Relaxed crystal structures

LaMg3Ru2 (P6/mmm), relaxed in r2SCAN:
{"group": "P6/mmm", "cell": {"a": 5.707, "c": 4.321}, "sites": [["La", "1a", 0, 0, 0], ["Mg", "3g", 0.5, 0, 0.5], ["Ru", "2c", "1/3", "2/3", 0]]}

BaLa3Ru2 (P6/mmm), relaxed in r2SCAN:
{"group": "P6/mmm", "cell": {"a": 7.337, "c": 3.908}, "sites": [["Ba", "1a", 0, 0, 0], ["La", "3g", 0.5, 0, 0.5], ["Ru", "2c", "1/3", "2/3", 0]]}

CaLa3Ru2 (P6/mmm), relaxed in r2SCAN:
{"group": "P6/mmm", "cell": {"a": 7.3, "c": 3.862}, "sites": [["Ca", "1a", 0, 0, 0], ["La", "3g", 0.5, 0, 0.5], ["Ru", "2c", "1/3", "2/3", 0]]}

CaRu2Be3 (P6/mmm), relaxed in r2SCAN:
{"group": "P6/mmm", "cell": {"a": 5.074, "c": 3.63}, "sites": [["Ca", "1a", 0, 0, 0], ["Be", "3g", 0.5, 0, 0.5], ["Ru", "2c", "1/3", "2/3", 0]]}

ThRu2Be3 (P6/mmm), relaxed in r2SCAN:
{"group": "P6/mmm", "cell": {"a": 5.08, "c": 3.807}, "sites": [["Th", "1a", 0, 0, 0], ["Be", "3g", 0.5, 0, 0.5], ["Ru", "2c", "1/3", "2/3", 0]]}

LaRu2Al3 (P6/mmm), relaxed in r2SCAN:
{"group": "P6/mmm", "cell": {"a": 5.564, "c": 4.026}, "sites": [["La", "1a", 0, 0, 0], ["Al", "3g", 0.5, 0, 0.5], ["Ru", "2c", "1/3", "2/3", 0]]}

BaRu3Si2 (P6/mmm), relaxed in r2SCAN:
{"group": "P6/mmm", "cell": {"a": 6.135, "c": 3.206}, "sites": [["Ba", "1a", 0, 0, 0], ["Ru", "3g", 0.5, 0, 0.5], ["Si", "2c", "1/3", "2/3", 0]]}
